Relaxed structures: P6/mmm YGa2(0001) on Fddd TiSi2(010)

4 cells of YGa2(0001) on 3 of TiSi2(010), with [2-1-10] along [30-1]; the film is strained by +2.2% and −0.6% in the plane and −0.8% along its normal. The learned potential PET-MAD placed the film on the substrate, for up to three pairs of terminations. DFT then relaxed up to 6 Å on each side of the interface, with the rest of the substrate held and the rest of the film rigid, and the same atoms of each slab alone.

The interface (24 Ga, 36 Si, 18 Ti and 12 Y atoms), relaxed in r2SCAN+rVV10:
90
Lattice="7.1659 4.2541 0 -7.1659 4.2541 0 0 0 36" pbc="T T F"
Si -1.204 2.115 6.542
Si -3.593 6.37 6.542
Si 1.184 6.37 6.542
Ti -7.161 4.252 7.076
Ti -2.383 4.252 7.076
Ti 2.394 4.252 7.076
Si -3.583 2.13 7.818
Si 1.194 2.13 7.818
Si -1.194 6.384 7.818
Si -4.775 4.255 8.222
Si 0.002 4.255 8.222
Si 4.779 4.255 8.222
Ti -1.197 2.128 9.15
Ti 3.581 2.128 9.15
Ti 1.192 6.383 9.15
Si -0.001 0.001 9.832
Si -2.389 4.255 9.832
Si 2.388 4.255 9.832
Si 1.191 2.126 10.39
Si -1.198 6.38 10.39
Si 3.579 6.38 10.39
Ti -4.777 4.255 11.123
Ti 0 4.255 11.123
Ti 4.777 4.255 11.123
Si -1.194 2.127 11.847
Si 3.583 2.127 11.847
Si 1.194 6.381 11.847
Si 0 0 12.469
Si -2.389 4.254 12.469
Si 2.389 4.254 12.469
Ti -3.591 2.131 13.247
Ti 1.198 2.12 13.181
Ti -1.202 6.389 13.234
Si 0.012 4.248 13.823
Si -4.782 4.257 13.915
Si 4.753 4.256 13.966
Si -1.195 2.127 14.433
Si 3.592 2.141 14.491
Si 1.201 6.398 14.539
Ti -2.389 4.248 15.243
Ti 7.126 4.251 15.264
Ti 2.385 4.261 15.362
Si 1.283 2.005 15.833
Si -0.07 4.397 16.23
Si 3.542 6.403 16.155
Si -1.244 6.432 16.274
Si -4.759 4.252 16.679
Si 4.761 4.284 16.737
Ti -1.135 2.207 17.032
Ti 3.554 2.137 17.166
Ti 1.141 6.407 17.279
Si 0.131 0.167 17.861
Si 1.283 3.341 17.866
Si -2.282 4.375 17.883
Y 3.154 4.773 19.363
Y -1.103 6.769 19.621
Y -4.56 4.788 19.71
Y -0.817 2.612 19.89
Ga 1.499 6.777 21.323
Ga 3.881 2.617 21.673
Ga -2.109 4.715 21.725
Ga 5.109 4.721 21.697
Ga 0.354 0.414 21.847
Ga -3.287 2.582 21.809
Ga 1.497 2.592 21.787
Ga 0.315 4.722 21.806
Y 2.703 4.72 23.748
Y -0.896 2.585 23.791
Y -4.458 4.711 23.783
Y -0.883 6.841 23.754
Ga 0.318 0.46 25.792
Ga -3.265 2.587 25.792
Ga 1.494 2.587 25.777
Ga 3.9 2.587 25.792
Ga -2.089 4.714 25.777
Ga 0.317 4.714 25.792
Ga 5.077 4.714 25.777
Ga 1.494 6.841 25.777
Y -0.886 2.586 27.814
Y -4.468 4.713 27.814
Y 2.697 4.713 27.814
Y -0.886 6.84 27.814
Ga 0.313 0.457 29.606
Ga -3.27 2.584 29.606
Ga 1.491 2.584 29.606
Ga 3.896 2.584 29.606
Ga -2.092 4.711 29.606
Ga 0.313 4.711 29.606
Ga 5.074 4.711 29.606
Ga 1.491 6.838 29.606

The strained slab of P6/mmm YGa2(0001) alone (24 Ga and 12 Y atoms), relaxed in r2SCAN+rVV10:
36
Lattice="7.1659 4.2541 0 -7.1659 4.2541 0 0 0 23.04" pbc="T T F"
Y -0.894 2.59 6.664
Y -4.477 4.717 6.664
Y 2.689 4.717 6.664
Y -0.894 6.844 6.664
Ga 0.309 0.463 8.502
Ga -3.274 2.59 8.502
Ga 1.486 2.59 8.504
Ga 3.892 2.59 8.502
Ga -2.097 4.717 8.504
Ga 0.309 4.717 8.502
Ga 5.069 4.717 8.504
Ga 1.486 6.844 8.504
Y -0.893 2.591 10.59
Y -4.476 4.718 10.59
Y 2.69 4.718 10.59
Y -0.893 6.845 10.59
Ga 0.311 0.464 12.565
Ga -3.272 2.591 12.565
Ga 1.488 2.591 12.55
Ga 3.894 2.591 12.565
Ga -2.095 4.718 12.55
Ga 0.311 4.718 12.565
Ga 5.071 4.718 12.55
Ga 1.488 6.845 12.55
Y -0.892 2.59 14.587
Y -4.474 4.717 14.587
Y 2.691 4.717 14.587
Y -0.892 6.844 14.587
Ga 0.307 0.461 16.38
Ga -3.276 2.588 16.38
Ga 1.484 2.588 16.379
Ga 3.89 2.588 16.38
Ga -2.098 4.715 16.379
Ga 0.307 4.715 16.38
Ga 5.067 4.715 16.379
Ga 1.484 6.842 16.379

The interface (24 Ga, 36 Si, 18 Ti and 12 Y atoms), relaxed in r2SCAN+rVV10:
90
Lattice="7.1659 4.2541 0 -7.1659 4.2541 0 0 0 38.4" pbc="T T F"
Si -1.204 2.115 7.655
Si -3.593 6.37 7.655
Si 1.184 6.37 7.655
Ti -7.161 4.252 8.189
Ti -2.383 4.252 8.189
Ti 2.394 4.252 8.189
Si -3.583 2.13 8.931
Si 1.194 2.13 8.931
Si -1.194 6.384 8.931
Si -4.775 4.255 9.335
Si 0.002 4.255 9.335
Si 4.779 4.255 9.335
Ti -1.197 2.128 10.262
Ti 3.581 2.128 10.262
Ti 1.192 6.383 10.262
Si -0.001 0.001 10.945
Si -2.389 4.255 10.945
Si 2.388 4.255 10.945
Si 1.191 2.126 11.503
Si -1.198 6.38 11.503
Si 3.579 6.38 11.503
Ti -4.777 4.255 12.236
Ti 0 4.255 12.236
Ti 4.777 4.255 12.236
Si -1.194 2.127 12.96
Si 3.583 2.127 12.96
Si 1.194 6.381 12.96
Si 0 0 13.582
Si -2.389 4.254 13.582
Si 2.389 4.254 13.582
Ti 1.196 2.129 14.347
Ti -1.192 6.386 14.318
Ti -3.585 2.133 14.363
Si -0.001 4.268 15.001
Si 4.79 4.264 15.016
Si -4.771 4.259 15.056
Si -1.185 2.151 15.611
Si -3.567 6.371 15.609
Si 1.198 6.395 15.646
Ti 0.015 0.02 16.332
Ti 2.391 4.252 16.315
Ti -2.399 4.248 16.427
Si -1.174 6.409 17.046
Si 1.226 2.117 17.14
Si 3.538 6.388 17.229
Si 0.101 4.227 17.53
Si 4.811 4.273 17.556
Si -4.78 4.265 17.772
Ti -1.204 2.178 18.343
Ti -3.505 6.398 18.351
Ti 1.118 6.362 18.487
Si 2.668 4.399 18.825
Si 7.071 4.256 18.868
Si -1.738 4.655 18.995
Ga -5.019 5.016 20.355
Ga -1.509 7.243 20.539
Ga 3.161 3.015 20.893
Ga -1.556 3.11 20.933
Ga -0.309 1.068 20.987
Ga 2.097 5.276 21.006
Ga -0.29 5.189 21.184
Ga -3.904 3.085 21.455
Y -2.733 5.333 22.842
Y 0.737 7.437 22.805
Y 0.911 3.056 22.905
Y 4.51 5.076 22.863
Ga -3.914 3.087 24.635
Ga -0.322 5.218 24.765
Ga -0.322 0.987 24.865
Ga 3.256 3.094 24.882
Ga -1.518 3.103 25.023
Ga -5.081 5.207 24.981
Ga 2.078 5.231 25.026
Ga -1.499 7.35 24.953
Y 0.877 3.096 26.919
Y -2.706 5.223 26.919
Y 4.46 5.223 26.919
Y 0.877 7.35 26.919
Ga -0.328 0.97 28.955
Ga -3.911 3.097 28.955
Ga -1.506 3.098 28.969
Ga 3.255 3.097 28.955
Ga -5.089 5.225 28.969
Ga -0.328 5.224 28.955
Ga 2.077 5.225 28.969
Ga -1.506 7.352 28.969
Y 0.871 3.096 30.836
Y -2.712 5.223 30.836
Y 4.454 5.223 30.836
Y 0.871 7.35 30.836

The strained slab of P6/mmm YGa2(0001) alone (24 Ga and 12 Y atoms), relaxed in r2SCAN+rVV10:
36
Lattice="7.1659 4.2541 0 -7.1659 4.2541 0 0 0 23.04" pbc="T T F"
Ga -0.284 1.014 6.682
Ga -3.866 3.141 6.678
Ga -1.472 3.141 6.676
Ga 3.3 3.141 6.684
Ga -5.055 5.268 6.683
Ga -0.283 5.268 6.679
Ga 2.111 5.268 6.679
Ga -1.472 7.395 6.682
Y 0.912 3.142 8.418
Y -2.668 5.266 8.418
Y 4.497 5.27 8.419
Y 0.914 7.394 8.418
Ga -0.285 1.014 10.507
Ga -3.868 3.141 10.508
Ga -1.469 3.141 10.513
Ga 3.298 3.141 10.507
Ga -5.052 5.268 10.509
Ga -0.285 5.268 10.506
Ga 2.114 5.268 10.511
Ga -1.469 7.395 10.512
Y 0.915 3.141 12.467
Y -2.668 5.268 12.467
Y 4.498 5.268 12.467
Y 0.915 7.395 12.467
Ga -0.29 1.016 14.504
Ga -3.873 3.143 14.504
Ga -1.468 3.143 14.518
Ga 3.293 3.143 14.504
Ga -5.051 5.27 14.518
Ga -0.29 5.27 14.504
Ga 2.115 5.27 14.518
Ga -1.468 7.397 14.518
Y 0.909 3.141 16.384
Y -2.674 5.268 16.384
Y 4.492 5.268 16.384
Y 0.909 7.395 16.384
